Relaxed structures: F-43m YPtSb(110) on I-42d CuAlSe2(110)

3 cells of YPtSb(110) on 2 of CuAlSe2(110), with [1-1-2] along [1-10]; the film is strained by −1.9% and −3.2% in the plane and +2.4% along its normal. The learned potential PET-MAD placed the film on the substrate, for up to three pairs of terminations. DFT then relaxed up to 6 Å on each side of the interface, with the rest of the substrate held and the rest of the film rigid, and the same atoms of each slab alone.

The interface (24 Al, 24 Cu, 30 Pt, 30 Sb, 48 Se and 30 Y atoms), relaxed in r2SCAN+rVV10:
186
Lattice="4.59 6.4109 0 -8.9543 6.4109 0 0 0 60.48" pbc="T T F"
Se -3.34 2.434 7.315
Se -5.522 8.845 7.315
Se -7.859 5.699 7.71
Se -1.087 5.699 7.71
Cu -1.486 3.404 8.322
Cu -3.668 9.815 8.322
Al -5.881 6.84 8.355
Al 0.891 6.84 8.355
Cu -6.414 9.324 9.458
Cu 0.358 9.324 9.458
Se -4.434 5.476 9.648
Se 2.338 5.476 9.648
Se 0.108 2.388 9.719
Al -2.228 6.397 9.663
Al 4.544 6.397 9.663
Se -2.075 8.799 9.719
Al -1.056 3.22 11.628
Se -1.074 5.612 11.644
Cu -5.559 6.386 11.571
Cu 1.213 6.386 11.571
Al -3.239 9.631 11.628
Se -3.256 12.023 11.644
Se -3.317 2.397 11.652
Se -5.499 8.808 11.652
Cu 0 0 13.607
Se 0.033 2.411 13.599
Al -4.477 3.205 13.607
Al 2.295 3.205 13.607
Se -4.454 5.603 13.615
Se 2.318 5.603 13.615
Cu -2.182 6.411 13.607
Se -2.149 8.822 13.599
Cu -1.091 3.205 15.578
Se -7.83 5.616 15.586
Se -1.058 5.616 15.586
Al -5.568 6.411 15.578
Al 1.204 6.411 15.578
Se -5.545 8.809 15.57
Se 1.227 8.809 15.57
Cu -3.273 9.616 15.578
Al 0 0 17.549
Cu -4.477 3.206 17.549
Cu 2.295 3.205 17.549
Se -4.444 5.616 17.541
Se 2.328 5.616 17.541
Al -2.182 6.411 17.549
Se 0.023 2.397 17.557
Se -2.159 8.809 17.557
Se -3.353 2.411 19.528
Al -1.091 3.205 19.52
Se -1.068 5.603 19.512
Cu -5.568 6.411 19.52
Cu 1.204 6.411 19.52
Se -5.535 8.822 19.528
Al -3.273 9.616 19.52
Se -3.25 12.014 19.512
Cu 0 0 21.492
Se 0.033 2.411 21.483
Al -4.477 3.206 21.492
Al 2.295 3.205 21.492
Se -4.454 5.603 21.5
Se 2.318 5.603 21.5
Cu -2.182 6.411 21.492
Se -2.149 8.822 21.483
Cu -1.091 3.205 23.463
Se -7.83 5.616 23.471
Se -1.058 5.616 23.471
Al -5.568 6.411 23.463
Al 1.204 6.411 23.463
Se -5.545 8.809 23.455
Se 1.227 8.809 23.455
Cu -3.273 9.616 23.463
Se 0.169 2.319 25.26
Cu -4.56 3.312 25.339
Se 2.342 5.588 25.427
Al -2.195 6.425 25.421
Se -4.49 5.7 25.479
Se -2.186 8.809 25.486
Al -4.335 12.751 25.474
Cu -6.529 9.569 25.559
Al -1.052 3.127 27.104
Se -3.347 2.576 27.285
Se -0.983 5.538 27.296
Cu 1.228 6.606 27.282
Cu -5.619 6.576 27.446
Se -3.203 11.899 27.462
Al -3.224 9.474 27.564
Se -5.55 8.957 27.68
Se 0.184 2.196 28.878
Cu -2.476 6.035 29.061
Se -2.096 8.392 29.427
Cu -4.62 11.919 29.362
Al -3.135 3.5 29.54
Al 1.995 3.668 29.548
Se -4.715 5.468 29.452
Se 1.976 6.069 29.452
Y -0.141 7.347 31.384
Y -0.535 1.166 31.457
Y -4.674 7.524 31.511
Sb -4.587 10.8 31.672
Pt -2.701 2.833 31.792
Sb -0.43 4.384 31.763
Pt -6.924 9.22 31.817
Pt -2.464 9.167 31.92
Sb -4.91 4.245 32.04
Y 1.95 4.398 34.038
Pt -4.813 6.068 34.029
Pt -0.269 6.068 34.035
Pt 4.17 6.104 33.974
Sb -7.073 7.623 34.02
Sb -2.517 7.622 34.067
Sb 1.937 7.665 34.055
Y -2.531 4.438 34.15
Y -2.562 10.845 34.154
Y -0.36 1.187 36.439
Pt -2.609 2.832 36.438
Pt 1.906 2.832 36.438
Sb -4.851 4.439 36.438
Sb -0.336 4.439 36.438
Y -4.8 7.598 36.439
Y -0.285 7.598 36.439
Pt -2.533 9.243 36.438
Sb -4.776 10.85 36.438
Y -2.58 4.393 38.815
Y 1.935 4.393 38.815
Pt -4.829 6.037 38.815
Pt -0.314 6.037 38.815
Pt 4.201 6.037 38.815
Sb -7.071 7.644 38.814
Sb -2.556 7.644 38.814
Sb 1.959 7.644 38.814
Y -2.505 10.804 38.815
Y -0.36 1.187 41.192
Pt -2.609 2.832 41.191
Pt 1.906 2.832 41.191
Sb -4.851 4.439 41.191
Sb -0.336 4.439 41.191
Y -4.8 7.598 41.192
Y -0.285 7.598 41.192
Pt -2.533 9.243 41.191
Sb -4.776 10.85 41.191
Y -2.58 4.393 43.568
Y 1.935 4.393 43.568
Pt -4.829 6.037 43.568
Pt -0.314 6.037 43.568
Pt 4.201 6.037 43.568
Sb -7.071 7.644 43.567
Sb -2.556 7.644 43.567
Sb 1.959 7.644 43.567
Y -2.505 10.804 43.568
Y -0.36 1.187 45.945
Pt -2.609 2.832 45.944
Pt 1.906 2.832 45.944
Sb -4.851 4.439 45.944
Sb -0.336 4.439 45.944
Y -4.8 7.598 45.945
Y -0.285 7.598 45.945
Pt -2.533 9.243 45.944
Sb -4.776 10.85 45.944
Y -2.58 4.393 48.321
Y 1.935 4.393 48.321
Pt -4.829 6.037 48.321
Pt -0.314 6.037 48.321
Pt 4.201 6.037 48.321
Sb -7.071 7.644 48.32
Sb -2.556 7.644 48.32
Sb 1.959 7.644 48.32
Y -2.505 10.804 48.321
Y -0.357 1.206 50.68
Pt -2.606 2.866 50.709
Pt 1.909 2.866 50.709
Sb -4.854 4.425 50.687
Sb -0.34 4.425 50.687
Y -4.796 7.616 50.68
Y -0.282 7.616 50.68
Pt -2.53 9.277 50.709
Sb -4.779 10.836 50.687
Pt -4.829 6.079 52.882
Pt -0.314 6.079 52.882
Pt 4.201 6.079 52.882
Y -2.584 4.382 53.085
Y 1.931 4.382 53.085
Y -2.508 10.793 53.085
Sb -7.08 7.646 53.18
Sb -2.565 7.646 53.18
Sb 1.949 7.646 53.18

The strained slab of F-43m YPtSb(110) alone (30 Pt, 30 Sb and 30 Y atoms), relaxed in r2SCAN+rVV10:
90
Lattice="4.59 6.4109 0 -8.9543 6.4109 0 0 0 35.84" pbc="T T F"
Sb -4.828 4.4 7.093
Sb -0.313 4.4 7.093
Sb -4.753 10.811 7.093
Y -0.335 1.123 7.247
Y -4.774 7.534 7.247
Y -0.26 7.534 7.247
Pt -2.584 2.777 7.454
Pt 1.931 2.777 7.454
Pt -2.509 9.188 7.454
Y -2.543 4.338 9.604
Y 1.971 4.338 9.604
Pt -4.793 6.028 9.621
Pt -0.278 6.028 9.621
Pt 4.237 6.028 9.621
Sb -7.039 7.552 9.605
Sb -2.524 7.552 9.605
Sb 1.991 7.552 9.605
Y -2.468 10.749 9.604
Y -0.326 1.126 11.984
Pt -2.575 2.771 11.983
Pt 1.94 2.771 11.983
Sb -4.817 4.378 11.983
Sb -0.303 4.378 11.983
Y -4.766 7.537 11.984
Y -0.251 7.537 11.984
Pt -2.5 9.181 11.983
Sb -4.742 10.788 11.983
Y -2.546 4.331 14.36
Y 1.969 4.331 14.36
Pt -4.795 5.976 14.36
Pt -0.28 5.976 14.36
Pt 4.235 5.976 14.36
Sb -7.037 7.583 14.359
Sb -2.522 7.583 14.359
Sb 1.992 7.583 14.359
Y -2.471 10.742 14.36
Y -0.326 1.126 16.737
Pt -2.575 2.771 16.736
Pt 1.94 2.771 16.736
Sb -4.817 4.378 16.735
Sb -0.303 4.378 16.735
Y -4.766 7.537 16.737
Y -0.251 7.537 16.737
Pt -2.5 9.181 16.736
Sb -4.742 10.788 16.735
Y -2.546 4.331 19.113
Y 1.969 4.331 19.113
Pt -4.795 5.976 19.113
Pt -0.28 5.976 19.113
Pt 4.235 5.976 19.113
Sb -7.037 7.583 19.112
Sb -2.522 7.583 19.112
Sb 1.992 7.583 19.112
Y -2.471 10.742 19.113
Y -0.326 1.126 21.49
Pt -2.575 2.771 21.489
Pt 1.94 2.771 21.489
Sb -4.817 4.378 21.488
Sb -0.303 4.378 21.488
Y -4.766 7.537 21.49
Y -0.251 7.537 21.49
Pt -2.5 9.181 21.489
Sb -4.742 10.788 21.488
Y -2.546 4.331 23.866
Y 1.969 4.331 23.866
Pt -4.795 5.976 23.866
Pt -0.28 5.976 23.866
Pt 4.235 5.976 23.866
Sb -7.037 7.583 23.865
Sb -2.522 7.583 23.865
Sb 1.992 7.583 23.865
Y -2.471 10.742 23.866
Y -0.323 1.144 26.225
Sb -4.821 4.364 26.232
Sb -0.306 4.364 26.232
Y -4.763 7.555 26.225
Y -0.248 7.555 26.225
Sb -4.745 10.775 26.232
Pt -2.572 2.805 26.253
Pt 1.943 2.805 26.253
Pt -2.497 9.216 26.253
Pt -4.795 6.018 28.426
Pt -0.28 6.018 28.426
Pt 4.234 6.018 28.426
Y -2.55 4.321 28.63
Y 1.965 4.321 28.63
Y -2.475 10.732 28.63
Sb -7.046 7.585 28.724
Sb -2.532 7.585 28.724
Sb 1.983 7.585 28.724
